Relaxed surfaces of Ba3P6N8O6 (P-3)

Miller indices refer to the conventional cell with roughly a = 7.4 Å, c = 6.3 Å. A slab's termination, or an adsorbate's site, needn't be the most stable one. Unless it was free, the lattice is the bulk crystal's, which may come from another functional.

A (10-10) slab (6 Ba, 16 N, 12 O and 12 P atoms), relaxed in r2SCAN+rVV10:
46
Lattice="6.2874 0 0 0 7.3907 0 0 0 27.3181" pbc="T T F"
O 4.921 4.501 7.996
N 3.603 2.258 8.222
P 3.617 3.816 8.242
N 2.634 7.265 8.326
Ba 5.475 7.323 8.46
O 0.982 1.863 8.568
N 2.323 4.61 8.591
P 2.372 1.363 8.926
P 2.419 6.065 9.381
O 1.06 6.178 10.1
N 3.742 6.009 10.326
Ba 0.199 3.643 10.419
N 2.508 1.469 10.548
O 5.143 1.281 10.869
P 3.769 1.411 11.538
P 3.797 5.802 11.906
O 5.181 5.312 12.322
N 2.517 4.98 12.44
N 3.606 0.007 12.563
N 3.772 2.638 12.565
Ba 0.705 7.388 12.619
O 1.121 2.878 12.825
P 2.502 3.499 13.045
P 3.785 0.197 14.273
O 5.167 0.817 14.493
Ba 5.583 3.698 14.699
N 2.516 1.058 14.753
N 2.682 3.688 14.755
N 3.77 6.106 14.878
O 1.106 5.774 14.996
P 2.49 5.284 15.412
P 2.518 2.285 15.78
O 1.144 2.414 16.449
N 3.779 2.226 16.77
Ba 6.089 0.052 16.899
N 2.545 5.077 16.993
O 5.227 4.908 17.218
P 3.868 5.021 17.937
P 3.915 2.332 18.392
O 5.306 1.832 18.75
N 3.965 6.476 18.727
Ba 0.813 3.764 18.858
N 3.654 3.821 18.992
N 2.684 1.437 19.096
P 2.671 7.271 19.076
O 1.367 6.586 19.322

A (0001) slab (12 Ba, 32 N, 24 O and 24 P atoms), relaxed in r2SCAN+rVV10:
92
Lattice="7.3907 0 0 0 12.8012 0 0 0 28.3748" pbc="T T F"
Ba 0.01 0.013 8.546
Ba 7.351 4.556 8.774
Ba 3.679 10.304 8.778
O 4.955 0.43 8.993
O 1.582 1.919 9.008
O 4.602 4.141 9.034
O 1.26 6.837 9.031
O 5.258 8.278 9.043
O 0.849 10.45 9.018
P 5.04 1.139 10.349
P 3.895 3.914 10.336
P 2.152 1.496 10.363
N 6.368 2.06 10.372
N 2.37 4.402 10.428
P 1.393 7.495 10.376
P 5.792 7.825 10.38
P 0.192 10.184 10.384
N 6.108 10.867 10.371
N 2.304 12.678 10.365
N 3.705 2.166 10.536
N 6.103 6.262 10.482
N 2.601 8.552 10.473
N 7.376 8.52 10.591
N 7.382 4.259 11.509
N 3.693 10.674 11.477
N 5.021 0.16 11.632
N 1.306 1.952 11.659
P 7.213 2.546 11.673
N 4.701 4.334 11.691
P 1.586 4.956 11.708
P 5.992 5.276 11.737
N 1.406 6.549 11.697
N 4.972 8.325 11.696
P 3.503 8.954 11.736
N 1.028 10.721 11.656
P 5.263 11.385 11.665
P 2.291 11.7 11.664
O 6.569 2.326 13.037
O 5.762 10.939 13.033
O 2.442 12.348 13.034
O 2.045 4.514 13.098
O 6.143 5.891 13.127
O 2.896 8.792 13.124
Ba 3.695 2.175 13.441
Ba 7.385 8.491 13.46
Ba 0.013 0.001 14.21
Ba 3.683 6.399 14.165
Ba 0.001 4.226 14.934
Ba 3.701 10.71 14.915
O 4.943 0.51 15.247
O 1.651 1.887 15.277
O 4.518 4.074 15.337
O 1.253 6.854 15.341
O 5.324 8.262 15.342
O 0.799 10.41 15.251
P 5.094 1.125 16.638
P 0.192 10.247 16.639
P 2.11 1.444 16.667
N 6.385 2.067 16.684
P 3.873 3.855 16.702
N 2.389 4.448 16.715
N 6.065 6.241 16.743
P 1.404 7.502 16.71
P 5.823 7.817 16.709
N 2.667 8.481 16.718
N 6.114 10.877 16.679
N 2.29 12.653 16.678
N 3.704 2.141 16.866
N 0.002 8.527 16.898
N 7.381 4.235 17.839
N 3.71 10.681 17.783
N 4.983 0.138 17.893
N 1.325 1.998 17.947
N 1.094 10.65 17.902
P 7.191 2.486 18.039
N 4.718 4.34 18.002
P 1.544 4.905 18.011
P 6.046 5.262 18.026
N 1.392 6.524 18.01
N 4.978 8.335 18.004
P 3.503 9.018 17.991
P 5.294 11.377 17.995
P 2.303 11.707 17.999
O 6.484 2.259 19.341
O 5.828 10.924 19.331
O 2.435 12.365 19.344
O 2.114 4.482 19.367
O 6.131 5.971 19.381
O 2.847 8.751 19.356
Ba 3.735 1.844 19.6
Ba 0.017 8.898 19.597
Ba 3.685 6.387 19.829

A (11-21) slab (12 Ba, 32 N, 24 O and 24 P atoms), relaxed in r2SCAN+rVV10:
92
Lattice="9.7033 0 0 1.2593 9.6213 0 0 0 28.0749" pbc="T T F"
N 7.356 0.552 7.837
N 6.926 3.315 8.128
N 1.435 9.032 8.194
O 7.571 5.87 8.473
N 3.562 7.111 8.596
P 6.941 1.846 8.732
O 2.628 0.026 8.777
Ba 10.268 6.195 8.842
P 9.782 9.61 8.829
P 6.826 4.658 8.998
P 2.822 8.575 8.987
O 10.084 3.494 9.058
Ba 3.036 2.501 9.365
N 5.29 5.004 9.399
Ba 6.468 8.451 9.48
O 5.66 1.57 9.572
P 4.054 5.999 9.681
N 8.335 1.6 9.78
O 9.166 8.572 9.797
O 2.849 5.103 10.059
P 9.182 2.983 10.162
N 7.864 4.128 10.439
N 2.282 8.33 10.518
N 4.483 6.891 11.131
O 9.573 5.876 11.4
N 10.07 2.816 11.48
N 7.055 6.412 11.534
P 3.42 8.149 11.615
N 4.418 9.405 11.641
P 8.188 5.283 11.679
O 3.433 2.308 11.999
Ba 6.177 2.484 12.197
P 5.649 6.423 12.324
Ba 9.78 8.385 12.434
O 7.235 9.377 12.491
P 2.907 1.005 12.62
Ba 2.362 4.906 12.719
P 9.918 2.075 12.898
O 5.152 5.077 12.856
O 2.729 7.678 12.896
N 8.074 4.459 13.054
N 1.398 1.037 13.173
O 8.561 1.414 13.159
N 5.624 7.508 13.526
P 6.391 8.926 13.677
N 3.937 0.575 13.942
N 0.432 3.26 14.133
P 8.941 4.531 14.398
N 9.709 5.949 14.549
O 5.512 2.422 14.916
N 2.972 2.798 14.902
N 7.258 8.997 15.021
P 4.156 1.76 15.177
O 2.9 5.778 15.179
O 10.18 8.379 15.219
Ba 3.267 8.551 15.356
P 1.463 2.83 15.455
O 8.097 4.079 15.584
Ba 5.553 5.072 15.641
P 9.684 7.033 15.751
Ba 7.897 1.351 15.878
O 0.937 1.527 16.076
N 1.212 4.051 16.434
P 7.145 8.174 16.396
P 2.21 5.307 16.46
N 8.278 7.044 16.541
N 4.003 1.019 16.594
O 5.759 7.581 16.675
N 1.146 6.566 16.944
N 3.348 5.126 17.557
N 7.469 9.328 17.636
P 4.891 0.853 17.913
O 2.781 8.354 18.016
N 5.738 2.235 18.295
O 6.167 4.885 18.278
P 1.575 7.457 18.394
O 8.413 2.266 18.503
Ba 8.865 5.005 18.595
Ba 1.334 1.335 18.71
N 10.043 8.452 18.676
O 3.99 0.341 19.016
P 2.808 4.882 19.088
P 8.506 8.798 19.077
P 5.551 3.846 19.246
Ba 5.065 7.262 19.233
P 7.132 1.989 19.343
O 1.742 3.809 19.298
N 2.067 6.345 19.479
O 7.762 7.586 19.602
N 7.147 0.52 19.947
N 4.194 4.425 19.881
N 6.717 3.284 20.238

A (12-30) slab (15 Ba, 40 N, 30 O and 30 P atoms), relaxed in r2SCAN+rVV10:
115
Lattice="6.2874 0 0 0 19.5541 0 0 0 30.1941" pbc="T T F"
O 1.268 12.794 7.754
N 3.813 13.511 8.056
O 4.857 15.861 8.068
P 3.612 15.07 8.222
P 2.571 12.543 8.387
N 2.234 15.597 8.695
N 2.751 11.433 9.432
N 2.506 18.16 9.423
Ba 5.4 18.226 9.574
O 5.359 11.415 9.945
P 2.304 16.666 9.98
N 3.537 0.857 10.136
Ba 6.203 13.934 10.156
O 0.912 0.409 10.376
P 2.297 19.353 10.51
P 3.982 11.22 10.565
P 3.587 2.305 10.717
O 4.908 3.001 10.724
O 0.955 16.464 10.686
N 3.656 16.258 10.809
N 3.705 9.71 11.036
Ba 0.852 9.797 11.171
N 2.309 2.935 11.338
N 3.821 12.378 11.698
N 2.66 5.518 11.945
O 1.179 12.416 12.035
Ba 5.5 5.517 12.146
N 2.46 18.863 12.057
P 3.752 15.539 12.241
O 5.103 18.593 12.269
O 5.155 14.965 12.428
P 2.548 12.946 12.496
N 2.509 14.55 12.467
P 2.429 4.055 12.564
P 3.868 9.328 12.616
Ba 0.165 1.438 12.735
O 1.142 7.457 12.71
N 3.812 7.722 12.751
P 2.508 6.78 12.991
P 3.735 18.484 12.953
O 5.242 9.849 13.105
O 1.071 3.904 13.284
N 3.746 3.649 13.435
N 2.584 10.02 13.367
N 3.571 16.807 13.415
Ba 0.681 16.771 13.472
N 2.719 12.545 14.173
Ba 5.605 12.526 14.173
N 3.762 19.286 14.338
N 2.469 6.229 14.536
P 2.57 10.867 14.713
O 1.123 19.412 14.704
O 5.117 5.929 14.84
P 3.785 2.94 14.862
P 2.505 0.376 15.109
N 2.509 1.971 15.071
O 5.171 2.337 15.096
Ba 0 8.38 15.097
O 1.117 14.423 15.098
N 3.779 14.789 15.123
P 3.782 16.385 15.085
P 2.503 13.821 15.332
O 1.17 10.831 15.354
P 3.718 5.893 15.481
O 5.164 16.903 15.49
N 3.818 10.532 15.658
N 2.525 17.028 15.856
Ba 0.682 4.235 16.021
N 3.568 4.216 16.022
Ba 5.607 19.544 16.723
N 3.703 6.74 16.827
N 2.541 13.111 16.759
N 2.716 19.507 16.779
O 5.217 12.856 16.91
O 1.045 6.911 17.089
P 3.78 9.98 17.203
P 2.552 17.831 17.241
N 2.476 9.039 17.443
O 5.146 9.304 17.484
Ba 6.122 15.323 17.46
P 2.42 7.432 17.578
P 3.858 12.706 17.631
N 3.779 2.211 17.727
P 3.739 3.815 17.698
O 1.132 1.796 17.766
O 1.184 17.722 17.925
P 2.536 1.222 17.953
Ba 0.787 11.243 18.048
N 3.827 17.452 18.137
O 5.108 4.345 18.159
N 3.627 11.243 18.249
N 2.467 4.383 18.496
N 3.979 13.826 18.856
Ba 5.436 6.963 19.023
N 2.583 7.05 19.158
N 2.632 0.502 19.385
O 5.332 0.296 19.508
O 1.38 13.76 19.47
P 2.7 14.456 19.477
P 2.305 5.541 19.629
P 3.991 16.962 19.684
O 5.375 16.352 19.818
Ba 0.084 2.827 20.038
N 2.751 15.904 20.058
P 3.984 0.094 20.214
O 0.929 5.345 20.249
Ba 0.888 18.089 20.62
N 3.537 5.327 20.762
N 3.781 18.155 20.771
N 4.053 1.163 21.499
P 3.716 4.218 21.807
P 2.676 1.69 21.972
O 1.431 0.9 22.126
N 2.475 3.25 22.139
O 5.02 3.967 22.44

A (10-10) slab (9 Ba, 24 N, 18 O and 18 P atoms), relaxed in r2SCAN+rVV10 with the first 27 atoms held:
69
Lattice="6.2874 0 0 0 7.3907 0 0 0 33.7186" pbc="T T F"
O 1.118 2.888 12.811
P 2.494 3.515 13.017
P 3.793 0.181 14.301
O 5.17 0.807 14.507
N 2.681 3.695 14.726
Ba 5.571 3.695 14.726
N 2.514 1.041 14.76
N 3.774 6.093 14.908
O 1.118 5.757 14.984
P 2.494 5.265 15.424
P 2.494 2.306 15.736
O 1.118 2.441 16.382
N 3.774 2.339 16.711
Ba 0 0 16.859
N 2.514 5.052 17.008
O 5.17 4.95 17.336
P 3.793 5.085 17.982
P 3.793 2.126 18.295
O 5.17 1.634 18.735
N 2.514 1.298 18.81
Ba 0.716 3.695 18.993
N 3.606 3.695 18.993
N 3.774 6.35 18.959
O 1.118 6.583 19.212
P 2.494 7.21 19.418
P 3.793 3.876 20.701
O 5.17 4.503 20.908
O 4.917 4.505 7.993
N 3.602 2.263 8.233
P 3.614 3.82 8.244
N 2.631 7.27 8.325
Ba 5.474 7.33 8.46
O 0.981 1.868 8.577
N 2.32 4.615 8.595
P 2.371 1.365 8.933
P 2.419 6.071 9.381
O 1.059 6.184 10.099
N 3.746 6.02 10.322
Ba 0.181 3.652 10.415
N 2.508 1.459 10.556
O 5.143 1.28 10.875
P 3.77 1.409 11.546
P 3.8 5.813 11.903
O 5.179 5.314 12.324
N 2.512 4.995 12.422
Ba 0.706 0.003 12.61
N 3.612 0.006 12.578
N 3.767 2.647 12.559
N 2.675 7.385 21.141
Ba 5.581 7.388 21.109
N 2.52 4.744 21.159
N 3.776 2.396 21.297
O 1.108 2.077 21.394
P 2.487 1.578 21.816
P 2.518 5.982 22.172
O 1.144 6.11 22.843
N 3.779 5.932 23.163
Ba 6.107 3.738 23.304
N 2.541 1.371 23.396
O 5.228 1.207 23.619
P 3.869 1.32 24.337
P 3.916 6.025 24.785
N 3.967 2.776 25.123
O 5.306 5.522 25.141
Ba 0.814 0.061 25.259
N 3.656 0.121 25.393
P 2.674 3.571 25.474
N 2.685 5.128 25.486
O 1.371 2.886 25.726
